Relaxed structures from a DFT study of these cases:
- tricarbonyl(trimethylenemethane)ruthenium adsorbed on a full inhibitor layer of acetic acid (bound by AcOH + OH* → C2H3O2* + H2O; 3.9 per nm²) on amorphous Ta2O5 with 4.7 OH per nm²
- the reaction Ru(tmm)(CO)3 → Ru(tmm)(CO)2* + CO (Ru(tmm)(CO)3 = tricarbonyl(trimethylenemethane)ruthenium) at a full inhibitor layer of acetic acid (bound by AcOH + OH* → C2H3O2* + H2O; 3.9 per nm²) on amorphous Ta2O5 with 4.7 OH per nm²
- the reaction [C2H3O2]* + Ru(tmm)(CO)3 → [C2H3O2]Ru(tmm)(CO)2* + CO (Ru(tmm)(CO)3 = tricarbonyl(trimethylenemethane)ruthenium) at a full inhibitor layer of acetic acid (bound by AcOH + OH* → C2H3O2* + H2O; 3.9 per nm²) on amorphous Ta2O5 with 4.7 OH per nm²
- tricarbonyl(trimethylenemethane)ruthenium adsorbed on a full inhibitor layer of acetic acid (bound by AcOH + OH* → C2H3O2* + H2O; 3.9 per nm²), less one molecule per cell, on amorphous Ta2O5 with 4.7 OH per nm²
- the reaction O-H* + Ru(tmm)(CO)3 → O-Ru(CO)3(tmm·H)* (Ru(tmm)(CO)3 = tricarbonyl(trimethylenemethane)ruthenium) at a full inhibitor layer of acetic acid (bound by AcOH + OH* → C2H3O2* + H2O; 3.9 per nm²), less one molecule per cell, on amorphous Ta2O5 with 4.7 OH per nm²
- the reaction [C2H3O2]* + Ru(tmm)(CO)3 → [C2H3O2]Ru(tmm)(CO)2* + CO (Ru(tmm)(CO)3 = tricarbonyl(trimethylenemethane)ruthenium) at a full inhibitor layer of acetic acid (bound by AcOH + OH* → C2H3O2* + H2O; 3.9 per nm²), less one molecule per cell, on amorphous Ta2O5 with 4.7 OH per nm²
- the reaction Ru(tmm)(CO)3 → Ru(tmm)(CO)2* + CO (Ru(tmm)(CO)3 = tricarbonyl(trimethylenemethane)ruthenium) at a full inhibitor layer of acetic acid (bound by AcOH + OH* → C2H3O2* + H2O; 3.9 per nm²), less one molecule per cell, on amorphous Ta2O5 with 4.7 OH per nm²

They can include metastable forms and reference structures, such as a clean host or a free molecule. Learned potentials proposed many of the starting structures, and made any amorphous part.

A slab (C15H26O73RuTa24), relaxed in r2SCAN+rVV10 with the first 49 atoms held:
139
Lattice="11.1278 0 0 -0.443 11.4116 0 0 0 27.5" pbc="T T F"
H 3.724 9.519 6
H 2.882 7.387 6.176
O 2.842 9.295 6.318
O 2.924 6.495 6.567
H 0.595 9.244 6.573
H 1.854 0.684 7.546
O 0.745 9.534 7.479
H 6.773 5.905 7.679
O 9.882 7.999 7.74
O 7.698 6.181 7.752
O 4.599 10.291 7.785
O 2.536 0.328 8.125
O 4.84 5.154 8.054
Ta 2.679 9.712 8.248
Ta 3.183 6.081 8.387
O 7.596 0.341 8.471
O 9.711 10.951 8.577
H 5.228 4.593 8.747
O 1.61 5.16 8.701
O 10.525 2.332 8.774
O 10.202 5.142 8.752
Ta 9.133 6.652 8.841
O 3.209 7.957 8.753
Ta 5.841 0.005 9.033
O 1.934 2.64 8.963
Ta 10.502 9.309 9.037
O 4.866 1.625 9.154
Ta 9.224 1.087 9.33
Ta 0.371 3.85 9.551
O 7.918 2.576 9.663
O 1.227 9.525 9.707
Ta 3.028 1.444 9.814
O 8.508 8.423 9.819
O 3.427 10.754 9.916
O -0.254 7.551 10.129
O 3.652 5.793 10.381
O 8.093 5.995 10.474
O 5.946 4.169 10.618
O 5.814 10.594 10.649
Ta 7.89 4.029 10.814
O 9.86 3.814 10.904
O 9.649 0.663 11.041
O 5.704 8.032 10.97
O 10.435 9.963 11.014
O 1.763 1.004 11.234
O 3.557 2.826 11.165
O 1.224 3.877 11.188
Ta 7.494 7.897 11.373
O 2.809 8.551 11.393
Ta 4.327 4.615 11.559
Ta 0.785 8.414 11.575
Ta 4.353 9.537 11.569
Ta 0.249 0 12.21
O -0.059 2.029 12.538
O 1.295 6.786 12.5
O 7.709 9.407 12.46
O 3.747 11.137 12.549
O 7.987 3.498 12.567
Ta 1.93 2.722 12.721
O 10.23 8.061 12.749
O 1.005 9.974 12.711
O 5.369 5.534 12.88
Ta 10.015 3.57 12.981
O 2.914 4.617 12.967
O 9.932 5.415 12.988
O 7.682 6.824 13.004
O 4.875 8.975 13.357
O 1.617 0.875 13.716
O 3.551 2.292 13.69
O 9.757 11.093 13.705
O 0.754 3.922 13.819
Ta 3.484 0.393 14.123
Ta 1.761 5.835 14.093
Ta 9.644 6.962 14.12
Ta 8.252 10.14 14.157
Ta 6.52 5.904 14.33
O 6.802 11.345 14.281
O 2.985 7.21 14.536
O 9.292 3.066 14.699
O 8.657 8.453 14.95
O 0.142 6.59 14.959
O 2.938 10.038 15.023
O 6.332 4.135 15.08
Ta 4.167 8.609 15.072
O 8.32 5.651 15.171
O 5.001 0.775 15.25
O 5.634 7.139 15.323
O 2.322 4.965 15.771
Ta 7.961 3.618 15.897
Ta 6.556 0.147 16.108
O 8.109 10.696 16.148
H 4.141 3.188 16.191
O 5.428 9.736 16.175
O 2.459 1.059 16.303
O 7.396 1.942 16.452
H 8.343 10.074 16.844
C 2.516 4.38 16.935
C 3.879 3.767 17.077
H 4.617 4.571 17.142
O 3.581 7.908 17.072
C 1.953 0.593 17.224
O 9.388 4.144 17.351
O 10.42 8.869 17.446
H 5.58 8.932 17.478
O 7.331 4.709 17.725
H 10.685 2.187 17.847
O 1.674 4.372 17.815
O 5.215 0.668 17.872
C -0.197 9.793 17.89
H 3.936 3.145 17.967
C 8.546 4.779 18.08
C 4.265 7.741 18.1
H 9.489 0.824 18.199
O 6.704 11.167 18.202
O 5.405 8.331 18.29
C 10.419 1.324 18.446
C 6.09 0.278 18.691
Ru 0.578 11.332 18.724
H 9.595 6.416 18.838
H 2.822 6.446 18.977
C 9.017 5.576 19.234
H 4.521 5.98 19.209
C 3.822 6.82 19.178
H 1.388 2.674 19.382
C 2.047 10.416 19.526
C 10.93 1.24 19.777
H 9.703 4.977 19.833
H 8.182 5.944 19.824
C 1.107 1.799 19.958
O 2.943 9.878 20.001
H 3.874 7.327 20.14
C 5.941 0.43 20.164
H 9.33 10.878 20.243
H 4.993 0.902 20.409
C 10.259 11.401 20.438
H 6.772 1.03 20.54
H 5.562 10.86 20.634
H 1.601 1.653 20.912
H -0.417 11.233 21.408

A slab (C15H26O73RuTa24), relaxed in r2SCAN+rVV10 with the first 49 atoms held:
139
Lattice="11.1278 0 0 -0.443 11.4116 0 0 0 27.5" pbc="T T F"
H 3.724 9.519 6
H 2.882 7.387 6.176
O 2.842 9.295 6.318
O 2.924 6.495 6.567
H 0.595 9.244 6.573
H 1.854 0.684 7.546
O 0.745 9.534 7.479
H 6.773 5.905 7.679
O 9.882 7.999 7.74
O 7.698 6.181 7.752
O 4.599 10.291 7.785
O 2.536 0.328 8.125
O 4.84 5.154 8.054
Ta 2.679 9.712 8.248
Ta 3.183 6.081 8.387
O 7.596 0.341 8.471
O 9.711 10.951 8.577
H 5.228 4.593 8.747
O 1.61 5.16 8.701
O 10.525 2.332 8.774
O 10.202 5.142 8.752
Ta 9.133 6.652 8.841
O 3.209 7.957 8.753
Ta 5.841 0.005 9.033
O 1.934 2.64 8.963
Ta 10.502 9.309 9.037
O 4.866 1.625 9.154
Ta 9.224 1.087 9.33
Ta 0.371 3.85 9.551
O 7.918 2.576 9.663
O 1.227 9.525 9.707
Ta 3.028 1.444 9.814
O 8.508 8.423 9.819
O 3.427 10.754 9.916
O -0.254 7.551 10.129
O 3.652 5.793 10.381
O 8.093 5.995 10.474
O 5.946 4.169 10.618
O 5.814 10.594 10.649
Ta 7.89 4.029 10.814
O 9.86 3.814 10.904
O 9.649 0.663 11.041
O 5.704 8.032 10.97
O 10.435 9.963 11.014
O 1.763 1.004 11.234
O 3.557 2.826 11.165
O 1.224 3.877 11.188
Ta 7.494 7.897 11.373
O 2.809 8.551 11.393
Ta 4.329 4.612 11.562
Ta 0.782 8.42 11.572
Ta 4.362 9.524 11.559
Ta 0.238 0.001 12.216
O -0.05 2.025 12.55
O 1.294 6.799 12.503
O 7.685 9.414 12.456
O 3.794 11.157 12.507
O 7.981 3.504 12.566
Ta 1.934 2.728 12.724
O 10.216 8.055 12.724
O 0.996 9.983 12.715
O 5.377 5.503 12.903
Ta 10.013 3.571 12.982
O 2.909 4.618 12.969
O 9.935 5.415 12.994
O 7.669 6.828 13.008
O 4.875 8.973 13.35
O 3.571 2.287 13.649
O 9.709 11.1 13.689
O 1.627 0.881 13.761
O 0.755 3.924 13.824
Ta 3.499 0.383 14.07
Ta 1.746 5.832 14.088
Ta 9.636 6.975 14.113
Ta 8.194 10.161 14.155
O 6.717 11.347 14.287
Ta 6.517 5.905 14.354
O 3.007 7.172 14.537
O 9.28 3.051 14.676
O 0.138 6.624 14.949
O 8.659 8.481 14.933
O 2.919 10.027 14.934
Ta 4.157 8.604 15.063
O 6.326 4.172 15.173
O 8.331 5.655 15.168
O 4.889 0.777 15.333
O 5.63 7.154 15.337
O 2.254 4.974 15.803
Ta 7.985 3.616 15.921
H -0.413 11.384 15.957
Ta 6.502 0.161 16.13
O 8.032 10.687 16.137
O 5.355 9.753 16.199
H 10.766 1.714 16.389
O 7.397 1.938 16.421
C 0.213 0.821 16.601
H 4.161 3.659 16.918
H 8.272 10.087 16.851
O 3.336 8.097 17.029
H 1.506 10.253 16.955
C 2.509 5.018 17.093
H 4.605 5.344 17.113
C 1.5 0.95 17.204
O 9.66 3.983 17.209
C 3.901 4.577 17.448
C 1.669 11.122 17.581
H 5.232 9.179 17.661
O 7.678 4.623 17.788
O 5.258 0.795 17.91
O 1.686 5.378 17.916
H 1.073 2.924 17.997
C 8.936 4.627 18.036
H 2.611 11.165 18.115
C 1.625 2.007 18.157
C 3.652 8.335 18.211
O 6.679 11.161 18.197
H 3.999 4.442 18.523
O 4.787 8.884 18.529
O 9.491 9.069 18.46
C 10.063 10.052 18.627
C 6.108 0.323 18.716
H 2.545 2.082 18.724
Ru 0.314 0.291 18.782
H 10.591 5.458 19.043
C 9.518 5.345 19.188
H 2.308 7.025 19.168
C 9.937 1.34 19.321
H 9.026 6.31 19.304
C 2.725 8.023 19.322
H 1.894 8.733 19.259
O 9.041 1.992 19.619
H 9.324 4.759 20.09
C 5.96 0.438 20.19
H 3.216 8.124 20.286
C 1.123 0.026 20.495
H 4.911 0.538 20.46
H 6.492 1.336 20.513
H 5.97 10.991 20.681
O 1.224 11.277 21.492

A slab (C8H20O70Ta24), relaxed in r2SCAN+rVV10 with the first 49 atoms held:
122
Lattice="11.1278 0 0 -0.443 11.4116 0 0 0 27.5" pbc="T T F"
H 3.724 9.519 6
H 2.882 7.387 6.176
O 2.842 9.295 6.318
O 2.924 6.495 6.567
H 0.595 9.244 6.573
H 1.854 0.684 7.546
O 0.745 9.534 7.479
H 6.773 5.905 7.679
O 9.882 7.999 7.74
O 7.698 6.181 7.752
O 4.599 10.291 7.785
O 2.536 0.328 8.125
O 4.84 5.154 8.054
Ta 2.679 9.712 8.248
Ta 3.183 6.081 8.387
O 7.596 0.341 8.471
O 9.711 10.951 8.577
H 5.228 4.593 8.747
O 1.61 5.16 8.701
O 10.525 2.332 8.774
O 10.202 5.142 8.752
Ta 9.133 6.652 8.841
O 3.209 7.957 8.753
Ta 5.841 0.005 9.033
O 1.934 2.64 8.963
Ta 10.502 9.309 9.037
O 4.866 1.625 9.154
Ta 9.224 1.087 9.33
Ta 0.371 3.85 9.551
O 7.918 2.576 9.663
O 1.227 9.525 9.707
Ta 3.028 1.444 9.814
O 8.508 8.423 9.819
O 3.427 10.754 9.916
O -0.254 7.551 10.129
O 3.652 5.793 10.381
O 8.093 5.995 10.474
O 5.946 4.169 10.618
O 5.814 10.594 10.649
Ta 7.89 4.029 10.814
O 9.86 3.814 10.904
O 9.649 0.663 11.041
O 5.704 8.032 10.97
O 10.435 9.963 11.014
O 1.763 1.004 11.234
O 3.557 2.826 11.165
O 1.224 3.877 11.188
Ta 7.494 7.897 11.373
O 2.809 8.551 11.393
Ta 4.328 4.612 11.56
Ta 0.784 8.419 11.572
Ta 4.362 9.523 11.556
Ta 0.241 0 12.214
O -0.05 2.025 12.547
O 1.289 6.794 12.497
O 7.698 9.408 12.463
O 3.784 11.156 12.502
O 7.976 3.498 12.562
Ta 1.931 2.73 12.724
O 10.22 8.057 12.733
O 1.006 9.985 12.71
O 5.373 5.509 12.899
Ta 10.009 3.567 12.982
O 2.907 4.619 12.966
O 9.921 5.412 12.993
O 7.669 6.829 13.011
O 4.865 8.98 13.35
O 3.565 2.288 13.657
O 9.724 11.097 13.689
O 1.626 0.885 13.767
O 0.747 3.928 13.818
Ta 3.496 0.38 14.065
Ta 1.747 5.836 14.088
Ta 9.632 6.97 14.112
Ta 8.218 10.156 14.163
O 6.732 11.332 14.279
Ta 6.51 5.908 14.352
O 2.989 7.197 14.531
O 9.262 3.041 14.669
O 0.131 6.603 14.948
O 8.663 8.477 14.952
O 2.92 10.049 14.985
Ta 4.148 8.614 15.065
O 6.316 4.174 15.168
O 8.323 5.654 15.174
O 4.91 0.786 15.302
O 5.622 7.156 15.329
O 2.285 4.971 15.777
Ta 7.976 3.616 15.912
Ta 6.51 0.165 16.112
O 8.076 10.752 16.134
O 5.398 9.744 16.171
O 7.359 1.952 16.438
H 3.915 3.162 16.465
H 8.363 10.228 16.886
C 2.49 4.68 17.044
O 3.469 8.011 17.053
O 9.642 4.003 17.198
C 3.727 3.86 17.282
H 4.585 4.54 17.313
H 5.458 9.022 17.52
O 7.657 4.622 17.797
O 5.18 0.66 17.884
O 1.759 5.068 17.937
C 8.917 4.636 18.028
H 3.662 3.337 18.233
C 3.997 8.041 18.181
O 6.673 11.164 18.185
O 5.166 8.566 18.394
C 6.041 0.221 18.691
H 10.591 5.283 19.143
H 9.209 6.419 19.092
H 2.797 6.557 19.095
C 9.508 5.373 19.168
C 3.29 7.493 19.364
H 2.504 8.202 19.634
H 9.097 4.987 20.102
C 5.842 0.228 20.165
H 3.97 7.374 20.203
H 4.87 0.641 20.42
H 5.49 10.618 20.537
H 6.634 0.816 20.63

A slab (C8H20O70Ta24), relaxed in r2SCAN+rVV10 with the first 49 atoms held:
122
Lattice="11.1278 0 0 -0.443 11.4116 0 0 0 27.5" pbc="T T F"
H 3.724 9.519 6
H 2.882 7.387 6.176
O 2.842 9.295 6.318
O 2.924 6.495 6.567
H 0.595 9.244 6.573
H 1.854 0.684 7.546
O 0.745 9.534 7.479
H 6.773 5.905 7.679
O 9.882 7.999 7.74
O 7.698 6.181 7.752
O 4.599 10.291 7.785
O 2.536 0.328 8.125
O 4.84 5.154 8.054
Ta 2.679 9.712 8.248
Ta 3.183 6.081 8.387
O 7.596 0.341 8.471
O 9.711 10.951 8.577
H 5.228 4.593 8.747
O 1.61 5.16 8.701
O 10.525 2.332 8.774
O 10.202 5.142 8.752
Ta 9.133 6.652 8.841
O 3.209 7.957 8.753
Ta 5.841 0.005 9.033
O 1.934 2.64 8.963
Ta 10.502 9.309 9.037
O 4.866 1.625 9.154
Ta 9.224 1.087 9.33
Ta 0.371 3.85 9.551
O 7.918 2.576 9.663
O 1.227 9.525 9.707
Ta 3.028 1.444 9.814
O 8.508 8.423 9.819
O 3.427 10.754 9.916
O -0.254 7.551 10.129
O 3.652 5.793 10.381
O 8.093 5.995 10.474
O 5.946 4.169 10.618
O 5.814 10.594 10.649
Ta 7.89 4.029 10.814
O 9.86 3.814 10.904
O 9.649 0.663 11.041
O 5.704 8.032 10.97
O 10.435 9.963 11.014
O 1.763 1.004 11.234
O 3.557 2.826 11.165
O 1.224 3.877 11.188
Ta 7.494 7.897 11.373
O 2.809 8.551 11.393
Ta 4.328 4.611 11.56
Ta 0.784 8.419 11.572
Ta 4.362 9.523 11.555
Ta 0.24 0 12.214
O -0.051 2.025 12.547
O 1.287 6.794 12.496
O 7.698 9.408 12.463
O 3.783 11.157 12.5
O 7.976 3.498 12.562
Ta 1.93 2.731 12.725
O 10.218 8.058 12.733
O 1.006 9.985 12.71
O 5.373 5.507 12.9
Ta 10.01 3.567 12.982
O 2.907 4.62 12.966
O 9.921 5.411 12.994
O 7.669 6.828 13.012
O 4.866 8.983 13.35
O 3.564 2.289 13.657
O 9.723 11.097 13.689
O 1.625 0.884 13.767
O 0.747 3.928 13.82
Ta 3.495 0.38 14.063
Ta 1.748 5.838 14.088
Ta 9.631 6.971 14.111
Ta 8.217 10.155 14.164
O 6.731 11.329 14.279
Ta 6.508 5.907 14.354
O 2.99 7.198 14.524
O 9.261 3.04 14.668
O 0.131 6.604 14.948
O 8.662 8.476 14.953
O 2.92 10.049 14.982
Ta 4.149 8.615 15.064
O 6.313 4.177 15.175
O 8.323 5.65 15.174
O 4.909 0.785 15.3
O 5.622 7.159 15.328
O 2.286 4.979 15.778
Ta 7.977 3.617 15.911
Ta 6.509 0.165 16.113
O 8.074 10.751 16.135
O 5.394 9.745 16.175
O 7.357 1.953 16.434
H 3.863 3.116 16.412
H 8.361 10.226 16.887
C 2.479 4.654 17.039
O 3.457 8.013 17.046
O 9.645 3.974 17.203
C 3.681 3.777 17.259
H 4.561 4.423 17.347
H 5.438 9.031 17.53
O 7.668 4.616 17.802
O 5.181 0.669 17.883
O 1.766 5.054 17.941
C 8.926 4.603 18.041
H 3.575 3.21 18.181
C 3.97 8.054 18.18
O 6.672 11.169 18.186
O 5.135 8.583 18.404
C 6.044 0.234 18.691
H 10.604 5.333 19.093
H 2.778 6.564 19.094
C 9.524 5.289 19.209
H 9.089 6.283 19.304
C 3.246 7.514 19.357
H 2.438 8.211 19.592
H 9.264 4.732 20.113
C 5.848 0.252 20.166
H 3.906 7.425 20.215
H 4.894 0.705 20.422
H 5.452 10.638 20.537
H 6.666 0.803 20.63

A slab (C15H26O73RuTa24), relaxed in r2SCAN+rVV10 with the first 49 atoms held:
139
Lattice="11.1278 0 0 -0.443 11.4116 0 0 0 27.5" pbc="T T F"
H 3.724 9.519 6
H 2.882 7.387 6.176
O 2.842 9.295 6.318
O 2.924 6.495 6.567
H 0.595 9.244 6.573
H 1.854 0.684 7.546
O 0.745 9.534 7.479
H 6.773 5.905 7.679
O 9.882 7.999 7.74
O 7.698 6.181 7.752
O 4.599 10.291 7.785
O 2.536 0.328 8.125
O 4.84 5.154 8.054
Ta 2.679 9.712 8.248
Ta 3.183 6.081 8.387
O 7.596 0.341 8.471
O 9.711 10.951 8.577
H 5.228 4.593 8.747
O 1.61 5.16 8.701
O 10.525 2.332 8.774
O 10.202 5.142 8.752
Ta 9.133 6.652 8.841
O 3.209 7.957 8.753
Ta 5.841 0.005 9.033
O 1.934 2.64 8.963
Ta 10.502 9.309 9.037
O 4.866 1.625 9.154
Ta 9.224 1.087 9.33
Ta 0.371 3.85 9.551
O 7.918 2.576 9.663
O 1.227 9.525 9.707
Ta 3.028 1.444 9.814
O 8.508 8.423 9.819
O 3.427 10.754 9.916
O -0.254 7.551 10.129
O 3.652 5.793 10.381
O 8.093 5.995 10.474
O 5.946 4.169 10.618
O 5.814 10.594 10.649
Ta 7.89 4.029 10.814
O 9.86 3.814 10.904
O 9.649 0.663 11.041
O 5.704 8.032 10.97
O 10.435 9.963 11.014
O 1.763 1.004 11.234
O 3.557 2.826 11.165
O 1.224 3.877 11.188
Ta 7.494 7.897 11.373
O 2.809 8.551 11.393
Ta 4.324 4.61 11.557
Ta 0.792 8.419 11.565
Ta 4.369 9.518 11.55
Ta -0.199 11.403 12.211
O 1.292 6.789 12.493
O 7.709 9.354 12.509
O 3.8 11.166 12.483
O -0.052 2.012 12.561
O 7.978 3.484 12.561
Ta 1.931 2.727 12.727
O 10.236 8.054 12.738
O 1.003 9.975 12.719
O 5.352 5.517 12.899
Ta 10.008 3.552 12.976
O 2.9 4.624 12.964
O 9.935 5.397 12.964
O 7.672 6.775 12.99
O 4.848 8.982 13.351
O 3.564 2.311 13.67
O 9.719 11.07 13.669
O 1.649 0.88 13.759
O 0.748 3.917 13.829
Ta 3.546 0.395 14.055
Ta 1.75 5.843 14.087
Ta 9.631 6.94 14.074
Ta 6.494 5.912 14.341
Ta 8.233 10.142 14.267
O 6.695 11.236 14.25
O 2.968 7.225 14.534
O 9.26 3.057 14.672
O 0.12 6.584 14.948
O 8.618 8.39 14.928
O 2.931 10.077 14.997
Ta 4.148 8.627 15.068
O 4.994 0.789 15.225
O 6.277 4.178 15.164
O 8.307 5.616 15.167
H 10.574 0.946 15.33
O 5.613 7.17 15.314
H 0.033 10.058 15.351
O 2.302 4.998 15.784
Ta 7.948 3.638 15.89
Ta 6.578 0.14 16.095
H 0.681 1.848 16.188
H 3.792 3.045 16.197
O 5.394 9.734 16.209
O 8.134 10.722 16.176
C 10.96 1.167 16.314
O 7.37 1.943 16.393
C 0.136 10.127 16.428
H 0.894 9.467 16.836
H 10.214 1.7 16.9
C 2.385 4.49 16.995
O 3.439 7.997 17.055
C -0.124 11.378 17.05
C 3.473 3.46 17.151
O 9.571 4.024 17.24
C 8.411 8.298 17.425
O 7.774 7.356 17.473
H 5.363 9.11 17.535
H 4.344 3.947 17.601
O 5.061 0.651 17.769
H 3.152 2.674 17.833
O 7.546 4.48 17.849
Ru 9.453 9.874 17.807
O 1.668 4.846 17.913
C 8.792 4.509 18.121
C 3.983 7.995 18.177
O 6.578 11.294 18.216
O 5.093 8.62 18.418
C 0.319 0.054 18.451
C 5.891 0.311 18.642
C 10.559 8.81 18.819
H -0.023 0.978 18.902
H 2.567 6.627 18.984
H 0.57 10.885 19.048
H 10.381 5.303 19.267
C 3.373 7.273 19.324
C 9.326 5.064 19.389
O 0.103 8.115 19.437
C 8.44 10.247 19.398
H 8.742 5.93 19.694
H 4.145 6.696 19.833
H 2.991 8.006 20.038
C 5.607 0.374 20.102
H 9.221 4.304 20.167
H 4.628 0.812 20.278
O 8.097 10.394 20.479
H 5.209 10.776 20.513
H 6.38 0.958 20.601

A slab (C8H20O70Ta24), relaxed in r2SCAN+rVV10 with the first 49 atoms held:
122
Lattice="11.1278 0 0 -0.443 11.4116 0 0 0 27.5" pbc="T T F"
H 3.724 9.519 6
H 2.882 7.387 6.176
O 2.842 9.295 6.318
O 2.924 6.495 6.567
H 0.595 9.244 6.573
H 1.854 0.684 7.546
O 0.745 9.534 7.479
H 6.773 5.905 7.679
O 9.882 7.999 7.74
O 7.698 6.181 7.752
O 4.599 10.291 7.785
O 2.536 0.328 8.125
O 4.84 5.154 8.054
Ta 2.679 9.712 8.248
Ta 3.183 6.081 8.387
O 7.596 0.341 8.471
O 9.711 10.951 8.577
H 5.228 4.593 8.747
O 1.61 5.16 8.701
O 10.525 2.332 8.774
O 10.202 5.142 8.752
Ta 9.133 6.652 8.841
O 3.209 7.957 8.753
Ta 5.841 0.005 9.033
O 1.934 2.64 8.963
Ta 10.502 9.309 9.037
O 4.866 1.625 9.154
Ta 9.224 1.087 9.33
Ta 0.371 3.85 9.551
O 7.918 2.576 9.663
O 1.227 9.525 9.707
Ta 3.028 1.444 9.814
O 8.508 8.423 9.819
O 3.427 10.754 9.916
O -0.254 7.551 10.129
O 3.652 5.793 10.381
O 8.093 5.995 10.474
O 5.946 4.169 10.618
O 5.814 10.594 10.649
Ta 7.89 4.029 10.814
O 9.86 3.814 10.904
O 9.649 0.663 11.041
O 5.704 8.032 10.97
O 10.435 9.963 11.014
O 1.763 1.004 11.234
O 3.557 2.826 11.165
O 1.224 3.877 11.188
Ta 7.494 7.897 11.373
O 2.809 8.551 11.393
Ta 4.329 4.61 11.558
Ta 0.787 8.44 11.563
Ta 4.367 9.511 11.573
Ta 0.234 0.011 12.215
O -0.055 2.028 12.542
O 1.312 6.805 12.498
O 7.689 9.405 12.471
O 3.786 11.136 12.518
O 7.981 3.52 12.571
Ta 1.933 2.722 12.725
O 10.247 8.064 12.737
O 1.016 10 12.701
O 5.382 5.508 12.887
Ta 10.019 3.582 12.979
O 2.916 4.611 12.977
O 9.946 5.426 12.982
O 7.695 6.826 13
O 4.833 8.93 13.363
O 3.56 2.259 13.64
O 9.724 11.094 13.69
O 1.607 0.882 13.773
O 0.751 3.927 13.813
Ta 3.474 0.351 14.073
Ta 1.742 5.845 14.06
Ta 9.641 6.982 14.113
Ta 8.207 10.172 14.165
Ta 6.535 5.892 14.332
O 6.762 11.393 14.272
O 2.996 7.115 14.632
O 9.282 3.06 14.679
O 8.674 8.486 14.946
O 0.139 6.603 14.951
O 2.912 10.01 14.995
Ta 4.171 8.602 15.12
O 6.33 4.167 15.166
O 8.346 5.655 15.165
O 4.882 0.785 15.293
O 5.667 7.143 15.309
O 2.201 4.82 15.79
Ta 7.987 3.611 15.917
Ta 6.488 0.162 16.103
O 5.396 9.783 16.084
O 8.055 10.732 16.143
O 7.378 1.958 16.447
H 8.316 10.163 16.872
H 4.577 4.57 17.022
C 2.494 4.984 17.022
O 3.683 7.939 17.102
H 3.579 3.155 17.192
O 9.533 4.016 17.317
C 3.673 4.194 17.51
O 7.538 4.735 17.759
O 1.851 5.756 17.766
O 5.182 0.74 17.853
H 5.999 8.766 18.032
C 8.773 4.72 18.064
H 6.221 7.017 18.054
C 4.221 7.591 18.177
O 6.622 11.151 18.195
C 5.652 7.846 18.492
H 3.785 4.254 18.59
H 2.705 6.458 18.592
C 6.004 0.255 18.676
H 10.045 6.226 18.763
O 3.554 6.934 19.061
C 9.343 5.503 19.186
H 5.807 7.835 19.569
H 9.93 4.844 19.826
H 8.565 6.005 19.752
C 5.749 0.281 20.144
H 4.328 11.254 20.345
H 5.71 1.32 20.475
H 6.082 11.159 20.685

A slab (C8H20O70Ta24), relaxed in r2SCAN+rVV10 with the first 49 atoms held:
122
Lattice="11.1278 0 0 -0.443 11.4116 0 0 0 27.5" pbc="T T F"
H 3.724 9.519 6
H 2.882 7.387 6.176
O 2.842 9.295 6.318
O 2.924 6.495 6.567
H 0.595 9.244 6.573
H 1.854 0.684 7.546
O 0.745 9.534 7.479
H 6.773 5.905 7.679
O 9.882 7.999 7.74
O 7.698 6.181 7.752
O 4.599 10.291 7.785
O 2.536 0.328 8.125
O 4.84 5.154 8.054
Ta 2.679 9.712 8.248
Ta 3.183 6.081 8.387
O 7.596 0.341 8.471
O 9.711 10.951 8.577
H 5.228 4.593 8.747
O 1.61 5.16 8.701
O 10.525 2.332 8.774
O 10.202 5.142 8.752
Ta 9.133 6.652 8.841
O 3.209 7.957 8.753
Ta 5.841 0.005 9.033
O 1.934 2.64 8.963
Ta 10.502 9.309 9.037
O 4.866 1.625 9.154
Ta 9.224 1.087 9.33
Ta 0.371 3.85 9.551
O 7.918 2.576 9.663
O 1.227 9.525 9.707
Ta 3.028 1.444 9.814
O 8.508 8.423 9.819
O 3.427 10.754 9.916
O -0.254 7.551 10.129
O 3.652 5.793 10.381
O 8.093 5.995 10.474
O 5.946 4.169 10.618
O 5.814 10.594 10.649
Ta 7.89 4.029 10.814
O 9.86 3.814 10.904
O 9.649 0.663 11.041
O 5.704 8.032 10.97
O 10.435 9.963 11.014
O 1.763 1.004 11.234
O 3.557 2.826 11.165
O 1.224 3.877 11.188
Ta 7.494 7.897 11.373
O 2.809 8.551 11.393
Ta 0.793 8.452 11.546
Ta 4.333 4.61 11.557
Ta 4.374 9.515 11.584
Ta 0.241 0.012 12.218
O 1.27 6.762 12.422
O 7.699 9.406 12.47
O 3.818 11.197 12.465
O -0.052 2.028 12.557
O 7.984 3.509 12.568
Ta 1.936 2.733 12.727
O 10.242 8.06 12.735
O 1.003 9.992 12.71
O 5.39 5.489 12.899
Ta 10.013 3.572 12.99
O 2.914 4.625 12.966
O 9.948 5.416 12.998
O 7.681 6.83 13.01
O 4.82 8.977 13.361
O 3.571 2.319 13.653
O 9.733 11.102 13.7
O 1.645 0.892 13.76
O 0.764 3.928 13.836
Ta 3.534 0.391 14.037
Ta 1.739 5.883 13.992
Ta 9.639 6.979 14.111
Ta 8.218 10.163 14.165
O 6.761 11.357 14.291
Ta 6.518 5.909 14.355
O 3.01 7.152 14.441
O 9.273 3.055 14.682
O 0.158 6.633 14.943
O 2.925 10.069 14.899
O 8.681 8.48 14.953
Ta 4.141 8.614 15.148
O 6.319 4.176 15.182
O 8.33 5.663 15.172
O 4.927 0.794 15.288
O 5.607 7.154 15.314
O 2.29 5.026 15.847
Ta 7.975 3.605 15.928
H 4.126 3.137 15.958
Ta 6.501 0.125 16.134
H 0.793 9.368 16.075
O 5.36 9.758 16.137
O 8.053 10.698 16.157
O 7.37 1.946 16.447
H 2.642 2.427 16.564
C 3.422 3.161 16.789
C 2.776 4.492 16.866
O 3.152 8.155 16.879
H 8.281 10.103 16.878
C 1.092 9.362 17.126
O 9.619 4.022 17.241
H 1.653 10.281 17.294
C 1.958 8.165 17.375
H 3.91 2.891 17.719
O 7.623 4.651 17.788
H 0.211 9.318 17.761
O 5.169 0.654 17.868
C 8.873 4.678 18.041
O 2.723 5.051 18.021
H 2.252 6 17.994
O 1.523 7.223 18.056
O 6.653 11.157 18.213
C 6.017 0.217 18.696
H 10.158 6.177 18.753
C 9.451 5.45 19.164
H 8.676 5.946 19.738
H 10.033 4.779 19.797
C 5.796 0.272 20.166
H 4.748 0.45 20.39
H 6.39 1.094 20.571
H 5.702 10.764 20.632
